Relaxed structures from a DFT study of these cases:
- off-center O on Al's site in NiAl (Pm-3m)
- interstitial O in NiAl (Pm-3m)
- off-center O on Ni's site in NiAl (Pm-3m)

They can include metastable forms and reference structures, such as a clean host or a free molecule. Learned potentials proposed many of the starting structures, and made any amorphous part.

A periodic cell (Al108Ni108O), relaxed in r2SCAN:
217
Lattice="8.5921 8.5921 8.5921 -8.5921 8.5921 -8.5921 -8.5921 -8.5921 8.5921" pbc="T T T"
Ni -5.731 8.576 -5.732
Ni -8.592 8.439 -5.445
Al -4.295 7.158 -4.294
Al -4.307 10.023 -4.294
Al -10.065 7.102 -4.249
Al -7.119 7.102 -4.249
Ni -8.592 2.856 -2.854
Ni -8.592 8.564 -2.859
Ni -5.72 8.59 -2.853
Ni -2.869 8.599 -2.867
Ni -2.869 11.451 -2.867
Ni -2.879 14.3 -2.88
Ni -11.471 5.707 -2.848
Ni -8.592 5.69 -2.834
Ni -5.714 5.707 -2.848
Al -10.03 1.432 -1.425
Al -7.154 1.432 -1.425
Al -10.031 4.283 -1.42
Al -7.153 4.283 -1.42
Al -4.291 4.3 -1.435
Al -10.029 7.145 -1.422
Al -7.155 7.145 -1.422
Al -4.295 7.162 -1.429
Al -4.298 10.023 -1.429
Al -4.303 12.879 -1.432
Ni -11.472 0.003 0.003
Ni -8.592 0.009 0.007
Ni -5.712 0.003 0.003
Ni -11.475 2.862 0.001
Ni -8.592 2.859 0.007
Ni -5.709 2.862 0.001
Ni -2.846 2.888 -0.037
Ni -8.592 5.713 0.008
Ni -5.722 5.723 0.008
Ni -2.861 5.74 -0.001
Ni -8.592 8.584 -0.029
Ni -5.731 8.59 0.002
Ni -2.867 8.595 0
Ni -2.866 11.451 -0.002
Ni 0 11.466 0.001
Ni -2.886 14.292 -0.007
Ni 0 14.318 0.004
Al -10.027 -1.426 1.432
Al -7.158 -1.426 1.432
O 0 0.709 1.432
Al -12.886 1.434 1.432
Al -10.031 1.434 1.432
Al -7.153 1.434 1.432
Al -4.298 1.434 1.432
Al -15.613 1.518 1.432
Al -1.571 1.518 1.432
Al -10.033 4.288 1.432
Al -7.152 4.288 1.432
Al -4.28 4.296 1.432
Al -1.421 4.325 1.432
Al 1.421 4.325 1.432
Al -10.019 7.159 1.432
Al -7.166 7.159 1.432
Al -4.297 7.163 1.432
Al -1.436 7.173 1.432
Al -4.299 10.023 1.432
Al -1.429 10.024 1.432
Al 1.429 10.024 1.432
Al -4.305 12.876 1.432
Al -1.436 12.877 1.432
Al -1.459 15.701 1.432
Ni -8.592 -2.857 2.859
Ni -11.472 0.003 2.861
Ni -8.592 0.009 2.857
Ni -5.712 0.003 2.861
Ni -2.861 -0.016 2.86
Ni -11.475 2.862 2.863
Ni -8.592 2.859 2.857
Ni -5.709 2.862 2.863
Ni -2.846 2.888 2.901
Ni 2.846 2.888 2.901
Ni -8.592 5.713 2.856
Ni -5.722 5.723 2.856
Ni -2.861 5.74 2.866
Ni 2.861 5.74 2.866
Ni 0 5.769 2.878
Ni -8.592 8.584 2.893
Ni -5.731 8.59 2.862
Ni -2.867 8.595 2.864
Ni 0 8.582 2.868
Ni -2.866 11.451 2.866
Ni 0 11.466 2.863
Ni 2.866 11.451 2.866
Ni -2.886 14.292 2.871
Ni 0 14.318 2.86
Ni 0 3.014 2.951
Al -10.025 -4.287 4.285
Al -7.159 -4.287 4.285
Al -10.028 -1.421 4.285
Al -7.156 -1.421 4.285
Al -4.297 -1.434 4.298
Al -10.03 1.432 4.289
Al -7.154 1.432 4.289
Al -4.285 1.431 4.298
Al -1.43 1.445 4.323
Al 1.43 1.445 4.323
Al -10.031 4.283 4.284
Al -7.153 4.283 4.284
Al -4.291 4.3 4.299
Al -1.44 4.336 4.328
Al 1.44 4.336 4.328
Al 4.291 4.3 4.299
Al -10.029 7.145 4.286
Al -7.155 7.145 4.286
Al -4.295 7.162 4.293
Al -1.437 7.175 4.307
Al 1.437 7.175 4.307
Al -4.298 10.023 4.293
Al -1.43 10.025 4.297
Al 1.43 10.025 4.297
Al -4.303 12.879 4.296
Al -1.432 12.876 4.302
Al 1.432 12.876 4.302
Ni -8.592 -5.703 5.712
Ni -11.461 -2.851 5.716
Ni -5.723 -2.851 5.716
Ni -8.592 -2.838 5.706
Ni -8.592 0.007 5.717
Ni -5.723 0.007 5.725
Ni -2.872 -0.002 5.739
Ni -8.592 2.856 5.718
Ni -5.723 2.859 5.725
Ni -2.861 2.867 5.741
Ni 0 2.889 5.744
Ni 2.861 2.867 5.741
Ni -8.592 5.69 5.698
Ni -5.714 5.707 5.712
Ni -2.869 5.741 5.74
Ni 2.869 5.741 5.74
Ni 0 5.754 5.75
Ni -8.592 8.564 5.723
Ni -5.72 8.59 5.717
Ni -2.869 8.599 5.731
Ni 0 8.599 5.739
Ni 2.869 8.599 5.731
Ni -2.869 11.451 5.731
Ni 2.869 11.451 5.731
Al -10.033 -4.256 7.128
Al -7.152 -4.256 7.128
Al -10.029 -1.417 7.149
Al -7.156 -1.417 7.149
Al -10.065 7.102 7.113
Al -7.119 7.102 7.113
Al -4.301 -4.292 7.157
Al -4.297 -1.431 7.164
Al -10.022 1.433 7.159
Al -7.162 1.433 7.159
Al -4.294 1.431 7.163
Al -1.428 1.428 7.16
Al 1.428 1.428 7.16
Al -10.024 4.284 7.154
Al -7.16 4.284 7.154
Al -4.289 4.287 7.16
Al -1.433 4.305 7.171
Al 1.433 4.305 7.171
Al -4.295 7.158 7.158
Al -1.436 7.172 7.171
Al 1.436 7.172 7.171
Al 4.295 7.158 7.158
Al -4.307 10.023 7.158
Al 4.307 10.023 7.158
Ni -8.592 8.439 8.309
Ni -8.592 -5.578 8.505
Ni -5.746 -5.704 8.555
Ni -5.731 -2.852 8.591
Ni -2.87 -2.869 8.6
Ni -8.592 -2.823 8.579
Ni -8.592 -0.01 8.588
Ni -5.725 0.003 8.592
Ni -2.861 -0.002 8.594
Ni -5.726 2.859 8.59
Ni -2.856 2.858 8.593
Ni 0 2.864 8.587
Ni 2.856 2.858 8.593
Ni -5.706 5.7 8.585
Ni -2.866 5.729 8.595
Ni 0 5.735 8.597
Ni 2.866 5.729 8.595
Ni -5.731 8.576 8.596
Ni 5.731 8.576 8.596
Al -4.312 -4.296 10.024
Al -7.156 -1.419 10.024
Al -4.295 -1.429 10.024
Al -4.293 1.431 10.024
Al -1.422 1.423 10.024
Al 1.422 1.423 10.024
Al -7.156 4.285 10.024
Al -4.287 4.283 10.024
Al -1.429 4.296 10.024
Al 1.429 4.296 10.024
Al -7.133 7.109 10.024
Al -4.296 7.154 10.024
Al 4.296 7.154 10.024
Ni -2.87 -2.869 11.448
Ni -5.725 0.003 11.456
Ni -2.861 -0.002 11.454
Ni -2.856 2.858 11.455
Ni 0 2.864 11.461
Ni 2.856 2.858 11.455
Ni -5.706 5.7 11.463
Ni -2.866 5.729 11.453
Ni 2.866 5.729 11.453
Al -4.297 -1.431 12.885
Al -4.294 1.431 12.885
Al -1.428 1.428 12.888
Al 1.428 1.428 12.888
Al -4.289 4.287 12.888
Ni -2.872 -0.002 14.309
Ni -2.861 2.867 14.307
Ni 2.861 2.867 14.307
Al -1.43 1.445 15.726
Al 1.43 1.445 15.726

A periodic cell (Al108Ni107O), relaxed in r2SCAN:
216
Lattice="8.5921 8.5921 8.5921 -8.5921 8.5921 -8.5921 -8.5921 -8.5921 8.5921" pbc="T T T"
Al -7.202 9.978 -7.202
Ni -5.761 8.585 -5.761
Ni -8.592 8.582 -5.657
Al -10.031 7.145 -4.29
Al -7.153 7.145 -4.29
Al -4.306 7.164 -4.306
Al -4.309 10.019 -4.309
Al -4.3 12.882 -4.3
Ni -11.458 2.863 -2.862
Ni -8.592 2.863 -2.862
Ni -5.726 2.863 -2.862
Ni -11.459 5.723 -2.862
Ni -8.592 5.719 -2.863
Ni -5.725 5.723 -2.862
Ni -2.873 5.742 -2.873
Ni -8.592 8.589 -2.883
Ni -5.731 8.592 -2.867
Ni -2.872 8.597 -2.872
Ni -2.87 11.446 -2.87
Ni -2.86 14.315 -2.86
Ni -2.845 2.851 -2.845
Al -1.459 4.329 -1.459
Al -12.885 1.435 -1.434
Al -10.024 1.43 -1.428
Al -7.16 1.43 -1.428
Al -4.3 1.435 -1.434
Al -10.026 4.294 -1.432
Al -7.158 4.294 -1.432
Al -4.293 4.296 -1.431
Al -10.022 7.159 -1.432
Al -7.163 7.159 -1.432
Al -4.302 7.166 -1.436
Al -1.435 7.168 -1.435
Al -4.301 10.024 -1.435
Al -1.431 10.02 -1.431
Al -4.294 12.885 -1.432
Al -1.437 12.877 -1.437
Al -1.41 15.755 -1.41
O 0 1.192 0
Ni -14.328 2.843 0
Ni -2.856 2.843 0
Ni -11.463 2.867 0
Ni -8.592 2.867 0
Ni -5.722 2.867 0
Ni 0 3.157 0
Ni -8.592 5.723 0
Ni -5.728 5.731 0
Ni -2.881 5.747 0
Ni 0 5.723 0
Ni -8.592 8.589 0
Ni -5.73 8.593 0
Ni -2.872 8.596 0
Ni 0 8.578 0
Ni -2.867 11.447 0
Ni 0 11.47 0
Ni -2.854 14.326 0
Ni 0 14.292 0
Al -12.885 1.435 1.434
Al -10.024 1.43 1.428
Al -7.16 1.43 1.428
Al -4.3 1.435 1.434
Al -1.39 1.386 1.39
Al -10.026 4.294 1.432
Al -7.158 4.294 1.432
Al -4.293 4.296 1.431
Al -10.022 7.159 1.432
Al -7.163 7.159 1.432
Al -4.302 7.166 1.436
Al -1.435 7.168 1.435
Al 1.435 7.168 1.435
Al -4.301 10.024 1.435
Al -1.431 10.02 1.431
Al 1.431 10.02 1.431
Al -4.294 12.885 1.432
Al -1.437 12.877 1.437
Al 1.437 12.877 1.437
Al -1.41 15.755 1.41
Al 1.41 15.755 1.41
Al -1.459 4.329 1.459
Al 1.459 4.329 1.459
Ni -2.831 -0.007 2.831
Ni -2.845 2.851 2.845
Ni 2.845 2.851 2.845
Ni -8.592 -2.861 2.864
Ni -11.459 0 2.861
Ni -8.592 0.001 2.862
Ni -5.725 0 2.861
Ni 0 2.843 2.856
Ni -11.458 2.863 2.862
Ni -8.592 2.863 2.862
Ni -5.726 2.863 2.862
Ni -11.459 5.723 2.862
Ni -8.592 5.719 2.863
Ni -5.725 5.723 2.862
Ni -2.873 5.742 2.873
Ni 0 5.747 2.881
Ni 2.873 5.742 2.873
Ni -8.592 8.589 2.883
Ni -5.731 8.592 2.867
Ni -2.872 8.597 2.872
Ni 0 8.596 2.872
Ni 2.872 8.597 2.872
Ni -2.87 11.446 2.87
Ni 0 11.447 2.867
Ni 2.87 11.446 2.87
Ni -2.86 14.315 2.86
Ni 0 14.326 2.854
Ni 2.86 14.315 2.86
Al -10.023 -4.296 4.299
Al -7.161 -4.296 4.299
Al -10.028 -1.427 4.29
Al -7.156 -1.427 4.29
Al -4.286 -1.428 4.286
Al -10.027 1.432 4.291
Al -7.157 1.432 4.291
Al -4.283 1.427 4.283
Al -1.434 1.435 4.3
Al 1.434 1.435 4.3
Al -10.024 4.292 4.298
Al -7.161 4.292 4.298
Al -4.292 4.29 4.292
Al -1.431 4.296 4.293
Al 1.431 4.296 4.293
Al -10.031 7.145 4.29
Al -7.153 7.145 4.29
Al -4.306 7.164 4.306
Al -1.436 7.166 4.302
Al 1.436 7.166 4.302
Al 4.306 7.164 4.306
Al -4.309 10.019 4.309
Al -1.435 10.024 4.301
Al 1.435 10.024 4.301
Al 4.309 10.019 4.309
Al -4.3 12.882 4.3
Al -1.432 12.885 4.294
Al 1.432 12.885 4.294
Al 4.3 12.882 4.3
Ni -5.747 -5.741 5.747
Ni -5.719 -2.85 5.719
Ni -8.592 -2.845 5.711
Ni -8.592 0.004 5.72
Ni -5.721 0.005 5.721
Ni -2.861 0 5.725
Ni -8.592 2.855 5.725
Ni -5.722 2.854 5.722
Ni -2.862 2.863 5.726
Ni 0 2.867 5.722
Ni 2.862 2.863 5.726
Ni -8.592 5.734 5.738
Ni -5.732 5.722 5.732
Ni -2.862 5.723 5.725
Ni 0 5.731 5.728
Ni 2.862 5.723 5.725
Ni -8.592 8.582 5.657
Ni -2.867 8.592 5.731
Ni 0 8.593 5.73
Ni 2.867 8.592 5.731
Ni -5.761 8.585 5.761
Ni 5.761 8.585 5.761
Al -7.133 -4.263 7.133
Al -4.299 -4.296 7.161
Al -7.157 -1.424 7.157
Al -4.29 -1.427 7.156
Al -7.161 1.428 7.161
Al -4.291 1.432 7.157
Al -1.428 1.43 7.16
Al 1.428 1.43 7.16
Al -7.155 4.285 7.155
Al -4.298 4.292 7.161
Al -1.432 4.294 7.158
Al 1.432 4.294 7.158
Al -4.29 7.145 7.153
Al 4.29 7.145 7.153
Al -7.182 7.163 7.182
Al -1.432 7.159 7.163
Al 1.432 7.159 7.163
Al -7.202 9.978 7.202
Al 7.202 9.978 7.202
Ni -2.864 -2.861 8.592
Ni -5.711 -2.845 8.592
Ni -5.72 0.004 8.592
Ni -2.862 0.001 8.592
Ni -5.725 2.855 8.592
Ni -2.862 2.863 8.592
Ni 0 2.867 8.592
Ni 2.862 2.863 8.592
Ni -5.738 5.734 8.592
Ni -2.863 5.719 8.592
Ni 0 5.723 8.592
Ni 2.863 5.719 8.592
Ni -5.657 8.582 8.592
Ni -2.883 8.589 8.592
Ni 0 8.589 8.592
Ni 2.883 8.589 8.592
Ni 5.657 8.582 8.592
Al -4.299 -4.296 10.023
Al -4.29 -1.427 10.028
Al -4.291 1.432 10.027
Al -1.428 1.43 10.024
Al 1.428 1.43 10.024
Al -4.298 4.292 10.024
Al -1.432 4.294 10.026
Al 1.432 4.294 10.026
Al -4.29 7.145 10.031
Al 4.29 7.145 10.031
Al -1.432 7.159 10.022
Al 1.432 7.159 10.022
Ni -2.861 0 11.459
Ni -2.862 2.863 11.458
Ni 0 2.867 11.463
Ni 2.862 2.863 11.458
Ni -2.862 5.723 11.459
Ni 2.862 5.723 11.459
Al -1.434 1.435 12.885
Al 1.434 1.435 12.885
Ni 0 2.843 14.328

A periodic cell (Al107Ni108O), relaxed in r2SCAN:
216
Lattice="8.5921 8.5921 8.5921 -8.5921 8.5921 -8.5921 -8.5921 -8.5921 8.5921" pbc="T T T"
Al -7.312 7.252 -7.008
Ni -5.758 5.724 -5.712
Al -7.205 9.963 -4.444
Al -10.036 4.296 -4.285
Al -7.161 4.284 -4.277
Al -4.294 4.289 -4.291
Al -7.178 7.163 -4.29
Ni -11.465 2.896 -2.855
Ni -8.602 2.864 -2.852
Ni -5.724 2.858 -2.854
Ni -8.598 5.744 -2.873
Ni -5.723 5.717 -2.858
Ni -5.749 8.6 -2.9
Ni -5.749 11.431 -2.9
Ni -8.578 8.6 -2.841
Al -10.022 1.433 -1.427
Al -7.159 1.434 -1.43
Al -4.283 1.43 -1.422
Al -10.019 4.314 -1.431
Al -7.161 4.299 -1.431
Al -4.282 4.286 -1.423
Al -1.422 4.292 -1.423
Al -7.148 7.157 -1.431
Al -4.301 7.165 -1.441
Al -1.441 7.172 -1.437
Al -7.149 10.024 -1.443
Al -4.306 10.022 -1.445
Al -1.44 10.027 -1.437
Al -1.437 12.881 -1.434
Al -15.707 1.425 -1.328
O -14.108 1.422 -0.212
Ni -2.828 0.008 0.021
Ni -2.828 2.839 0.02
Ni -11.422 2.88 0.007
Ni -8.593 2.867 0.001
Ni -5.728 2.862 -0.001
Ni -8.587 5.738 0
Ni -5.72 5.723 0.002
Ni -2.864 5.738 -0.005
Ni -0.024 5.757 0.004
Ni -8.584 8.598 -0.022
Ni -5.724 8.594 0
Ni -2.87 8.6 -0.002
Ni -0.012 8.6 0.001
Ni -5.727 11.454 0
Ni -2.874 11.45 -0.004
Ni -0.012 11.455 0.003
Ni -2.87 14.309 -0.005
Ni -0.016 14.316 0.03
Al -12.992 1.425 1.386
Al -10.03 1.43 1.421
Al -7.158 1.43 1.429
Al -4.285 1.432 1.421
Al -10.019 4.309 1.433
Al -7.158 4.293 1.428
Al -4.282 4.284 1.428
Al -1.442 4.306 1.429
Al -7.157 7.16 1.43
Al -4.296 7.16 1.429
Al -1.444 7.174 1.439
Al 1.415 7.177 1.449
Al -7.157 10.022 1.43
Al -4.298 10.026 1.431
Al -1.441 10.027 1.44
Al 1.429 10.026 1.435
Al -1.451 12.876 1.433
Al 1.417 12.878 1.447
Al -1.438 -1.429 1.45
Al -1.284 1.371 1.477
Al 1.363 4.325 1.501
Ni 1.266 1.3 1.598
Ni -11.484 0.006 2.833
Ni -2.825 2.826 2.844
Ni -11.482 2.85 2.828
Ni -5.728 -2.854 2.858
Ni -2.855 -2.848 2.87
Ni -14.245 -0.05 2.881
Ni -8.601 0.005 2.852
Ni -5.706 0.006 2.856
Ni -2.887 0.008 2.85
Ni -8.603 2.859 2.85
Ni -5.716 2.856 2.854
Ni -0.044 2.944 2.908
Ni -8.593 5.724 2.861
Ni -5.723 5.713 2.853
Ni -2.869 5.729 2.863
Ni -0.024 5.744 2.888
Ni 2.86 5.757 2.889
Ni -8.58 8.597 2.873
Ni -5.726 8.589 2.863
Ni -2.876 8.595 2.873
Ni -0.012 8.602 2.876
Ni 2.863 8.6 2.876
Ni -2.876 11.457 2.874
Ni -0.012 11.465 2.876
Ni 2.862 11.455 2.876
Ni -0.018 14.27 2.882
Al -10.008 -4.31 4.31
Al -7.161 -4.283 4.291
Al -4.297 -4.278 4.291
Al -12.877 -1.452 4.303
Al -10.032 -1.422 4.284
Al -7.165 -1.416 4.284
Al -4.294 -1.422 4.292
Al -1.393 -1.389 4.257
Al -12.897 1.434 4.282
Al -10.038 1.431 4.278
Al -7.162 1.432 4.285
Al -4.294 1.435 4.296
Al -1.416 1.403 4.28
Al -10.038 4.282 4.28
Al -7.162 4.279 4.281
Al -4.284 4.274 4.282
Al -1.446 4.297 4.31
Al 1.435 4.306 4.306
Al 4.287 4.292 4.286
Al -7.162 7.144 4.284
Al -4.299 7.144 4.29
Al -10.012 7.17 4.304
Al -1.44 7.162 4.304
Al 1.425 7.174 4.308
Al 4.301 7.172 4.305
Al -7.149 10.022 4.302
Al -4.301 10.025 4.294
Al -1.447 10.025 4.311
Al 1.424 10.027 4.305
Al 4.301 10.027 4.304
Ni -11.444 -5.733 5.736
Ni -11.446 -2.872 5.73
Ni -8.606 -2.836 5.714
Ni -5.732 -2.836 5.707
Ni -2.852 -2.831 5.716
Ni -11.462 0.006 5.72
Ni -8.601 0.014 5.72
Ni -5.731 0.007 5.724
Ni -2.851 0.002 5.716
Ni 0.02 2.826 5.689
Ni -11.464 2.859 5.716
Ni -8.6 2.854 5.716
Ni -5.732 2.86 5.723
Ni -2.869 2.852 5.733
Ni -11.458 5.721 5.718
Ni -8.605 5.694 5.705
Ni -5.726 5.696 5.699
Ni -2.869 5.709 5.733
Ni 0.001 5.729 5.733
Ni 2.869 5.738 5.728
Ni -5.733 8.574 5.683
Ni -2.875 8.555 5.739
Ni -0.009 8.595 5.74
Ni 2.866 8.6 5.734
Ni -8.556 -5.742 5.754
Ni -8.561 8.598 5.756
Al -7.195 -4.238 7.127
Al -4.282 -4.245 7.146
Al -1.418 4.274 7.148
Al 1.436 4.284 7.146
Al 4.287 4.286 7.146
Al -10.031 7.14 7.149
Al -7.186 7.091 7.114
Al -4.219 10.021 7.083
Al -10.01 -7.158 7.169
Al -7.17 -1.414 7.155
Al -4.296 -1.419 7.16
Al -1.428 -1.422 7.158
Al -7.159 1.435 7.166
Al -4.304 1.43 7.169
Al -1.432 1.435 7.158
Al -7.173 4.285 7.158
Al -4.305 4.289 7.169
Al -4.297 7.116 7.161
Al -1.426 7.144 7.163
Al 1.435 7.16 7.16
Al 4.305 7.165 7.165
Ni -8.609 8.542 8.517
Ni -8.581 -5.723 8.597
Ni -5.75 -2.837 8.614
Ni -2.843 -2.836 8.596
Ni -5.735 -0.03 8.599
Ni -2.86 0.007 8.595
Ni -5.737 2.899 8.601
Ni -2.859 2.86 8.596
Ni 0.01 2.856 8.58
Ni -5.771 5.706 8.635
Ni -2.835 5.696 8.59
Ni 0.011 5.713 8.587
Ni 2.862 5.723 8.584
Ni -2.819 8.574 8.597
Ni 0.001 8.589 8.59
Ni 2.864 8.594 8.588
Ni -5.797 -5.331 8.661
Ni -5.834 8.184 8.698
Al -4.291 -1.414 10.034
Al -1.42 -1.416 10.029
Al -4.302 1.435 10.023
Al -1.421 1.432 10.026
Al -4.294 4.285 10.037
Al -1.417 4.279 10.026
Al 1.436 4.293 10.022
Al 4.295 4.299 10.025
Al -4.25 7.091 10.05
Al -1.42 7.144 10.026
Al 1.434 7.16 10.021
Al 4.295 7.157 10.012
Al -4.263 -4.238 10.059
Ni -5.732 -5.723 11.445
Ni -2.85 -2.836 11.47
Ni -2.856 0.014 11.465
Ni -2.852 2.854 11.464
Ni 0.014 2.859 11.467
Ni 2.863 2.867 11.457
Ni -2.841 5.694 11.469
Ni 0.003 5.724 11.457
Al -1.414 1.431 12.902
Ni -2.856 0.006 14.327
Ni 2.857 2.88 14.286

A periodic cell (Al107Ni108O), relaxed in r2SCAN:
216
Lattice="8.5921 8.5921 8.5921 -8.5921 8.5921 -8.5921 -8.5921 -8.5921 8.5921" pbc="T T T"
Al -7.16 7.217 -7.16
Ni -8.587 5.738 -5.733
Ni -5.733 5.738 -5.733
Ni -5.719 8.584 -5.719
Ni -5.714 11.406 -5.714
Al -12.889 4.292 -4.293
Al -10.022 4.298 -4.298
Al -7.16 4.3 -4.297
Al -4.298 4.298 -4.298
Al -10.021 7.161 -4.299
Al -7.16 7.163 -4.298
Al -4.299 7.161 -4.299
Al -7.16 9.985 -4.292
Al -4.298 10.022 -4.298
Al -4.304 12.87 -4.304
Ni -11.456 2.863 -2.864
Ni -8.59 2.866 -2.864
Ni -5.73 2.866 -2.864
Ni -2.864 2.863 -2.864
Ni -11.458 5.723 -2.863
Ni -8.593 5.728 -2.864
Ni -5.727 5.728 -2.864
Ni -2.863 5.723 -2.863
Ni -8.599 8.582 -2.856
Ni -5.721 8.582 -2.856
Ni -2.867 8.593 -2.867
Ni -2.864 11.455 -2.864
Ni -2.865 14.315 -2.865
Al -12.89 1.43 -1.43
Al -10.025 1.434 -1.432
Al -7.16 1.434 -1.431
Al -4.295 1.434 -1.432
Al -1.43 1.43 -1.43
Al -12.897 4.278 -1.424
Al -10.027 4.292 -1.431
Al -7.16 4.295 -1.43
Al -4.293 4.292 -1.431
Al -1.424 4.278 -1.424
Al -7.16 7.157 -1.429
Al -4.294 7.157 -1.431
Al -1.437 7.163 -1.437
Al -7.16 10.018 -1.43
Al -4.296 10.026 -1.433
Al -1.432 10.028 -1.432
Al -4.297 12.884 -1.435
Al -1.43 12.89 -1.43
Al -1.429 15.753 -1.429
Ni -14.306 2.814 -0.014
Ni -0.014 2.814 -0.014
Ni -11.457 2.857 0.012
Ni -8.595 2.863 0.002
Ni -5.726 2.863 0.002
Ni -2.863 2.857 0.012
Ni -8.594 5.726 0.001
Ni -5.726 5.726 0.001
Ni -2.865 5.729 -0.007
Ni -0.01 5.735 -0.01
Ni -5.725 8.591 0
Ni -2.865 8.596 -0.001
Ni -0.005 8.589 -0.005
Ni -2.864 11.458 0.002
Ni 0.002 11.462 0.002
Ni 0.005 14.33 0.005
Al -12.89 -1.429 1.432
Al -7.16 -1.433 1.432
Al -1.43 -1.429 1.432
Al -12.884 1.393 1.432
Al -10.022 1.426 1.432
Al -7.16 1.43 1.432
Al -4.298 1.426 1.432
Al -1.436 1.393 1.432
O 1.432 2.703 1.432
Al -12.87 4.308 1.432
Al -10.024 4.296 1.432
Al -7.16 4.294 1.432
Al -4.296 4.296 1.432
Al -1.45 4.308 1.432
Al 1.432 4.48 1.432
Al -7.16 7.159 1.432
Al -4.294 7.159 1.432
Al -1.438 7.164 1.432
Al 1.432 7.2 1.432
Al -7.16 10.022 1.432
Al -4.297 10.026 1.432
Al -1.43 10.026 1.432
Al 1.432 10.028 1.432
Al -1.431 12.892 1.432
Al 1.432 12.897 1.432
Ni -11.456 -2.864 2.865
Ni -8.592 -2.867 2.866
Ni -5.729 -2.867 2.866
Ni -2.864 -2.864 2.865
Ni -11.448 -0.01 2.871
Ni -8.592 -0.001 2.867
Ni -5.728 -0.001 2.867
Ni -2.872 -0.01 2.871
Ni -0.009 -0.008 2.873
Ni -0.014 2.814 2.878
Ni -11.457 2.857 2.852
Ni -8.595 2.863 2.862
Ni -5.726 2.863 2.862
Ni -2.863 2.857 2.852
Ni -8.594 5.726 2.863
Ni -5.726 5.726 2.863
Ni -2.865 5.729 2.871
Ni -0.01 5.735 2.874
Ni 2.874 5.735 2.874
Ni -5.725 8.591 2.864
Ni -2.865 8.596 2.865
Ni -0.005 8.589 2.869
Ni 2.869 8.589 2.869
Ni -2.864 11.458 2.862
Ni 0.002 11.462 2.862
Ni 2.862 11.462 2.862
Al -10.023 -4.3 4.299
Al -7.16 -4.296 4.296
Al -10.023 -1.435 4.298
Al -7.16 -1.434 4.298
Al -4.297 -1.435 4.298
Al -10.025 1.434 4.296
Al -7.16 1.434 4.295
Al -4.295 1.434 4.296
Al -1.43 1.43 4.294
Al -10.027 4.292 4.295
Al -7.16 4.295 4.294
Al -4.293 4.292 4.295
Al -1.424 4.278 4.288
Al 1.432 4.308 4.314
Al -7.16 7.157 4.293
Al -4.294 7.157 4.295
Al -1.437 7.163 4.301
Al 1.432 7.164 4.302
Al 4.301 7.163 4.301
Al -7.16 10.018 4.294
Al -4.296 10.026 4.297
Al -1.432 10.028 4.296
Al 1.432 10.026 4.294
Al 4.296 10.028 4.296
Ni -8.599 -2.863 5.727
Ni -5.721 -2.863 5.727
Ni -8.593 0.004 5.727
Ni -5.727 0.004 5.727
Ni -2.862 0.001 5.726
Ni -8.59 2.866 5.729
Ni -5.73 2.866 5.729
Ni -2.864 2.863 5.728
Ni 0.012 2.857 5.727
Ni 2.852 2.857 5.727
Ni -8.593 5.728 5.728
Ni -5.727 5.728 5.728
Ni -2.863 5.723 5.727
Ni -0.007 5.729 5.729
Ni 2.871 5.729 5.729
Ni -8.599 8.582 5.72
Ni -5.721 8.582 5.72
Ni -2.867 8.593 5.731
Ni -0.001 8.596 5.729
Ni 2.865 8.596 5.729
Ni 5.731 8.593 5.731
Al -7.16 -4.284 7.142
Al -7.16 -1.428 7.154
Al -4.291 -1.429 7.155
Al -1.434 -1.435 7.161
Al -7.16 1.434 7.162
Al -4.296 1.436 7.16
Al -1.432 1.434 7.159
Al -7.16 4.3 7.161
Al -4.298 4.298 7.162
Al -1.431 4.292 7.157
Al 1.432 4.296 7.16
Al -7.16 7.163 7.162
Al -4.299 7.161 7.163
Al -1.431 7.157 7.158
Al 1.432 7.159 7.158
Al 4.295 7.157 7.158
Al -7.16 9.985 7.156
Ni -5.718 -2.857 8.582
Ni -2.863 -2.863 8.585
Ni -5.723 -0.003 8.587
Ni -2.863 0.004 8.591
Ni -0.003 -0.001 8.592
Ni -5.73 2.87 8.594
Ni -2.864 2.866 8.595
Ni 0.002 2.863 8.59
Ni 2.862 2.863 8.59
Ni -5.733 5.738 8.597
Ni -2.864 5.728 8.591
Ni 0.001 5.726 8.59
Ni 2.863 5.726 8.59
Ni 5.728 5.728 8.591
Ni -5.719 8.584 8.583
Ni -2.856 8.582 8.585
Ni 0 8.591 8.589
Ni 2.864 8.591 8.589
Ni 5.72 8.582 8.585
Ni 8.583 8.584 8.583
Al -4.29 -1.428 10.024
Al -1.434 -1.434 10.024
Al -4.298 1.434 10.024
Al -1.431 1.434 10.024
Al -4.297 4.3 10.024
Al -1.43 4.295 10.024
Al 1.432 4.294 10.024
Al 4.294 4.295 10.024
Al -1.429 7.157 10.024
Al 4.293 7.157 10.024
Ni -2.863 -2.863 11.463
Ni -2.863 0.004 11.457
Ni -0.003 -0.001 11.456
Ni -2.864 2.866 11.454
Ni 0.002 2.863 11.459
Ni 2.862 2.863 11.459
Al -1.434 -1.435 12.887
Al -1.432 1.434 12.889
Ni 0.012 2.857 14.321
Ni 2.852 2.857 14.321
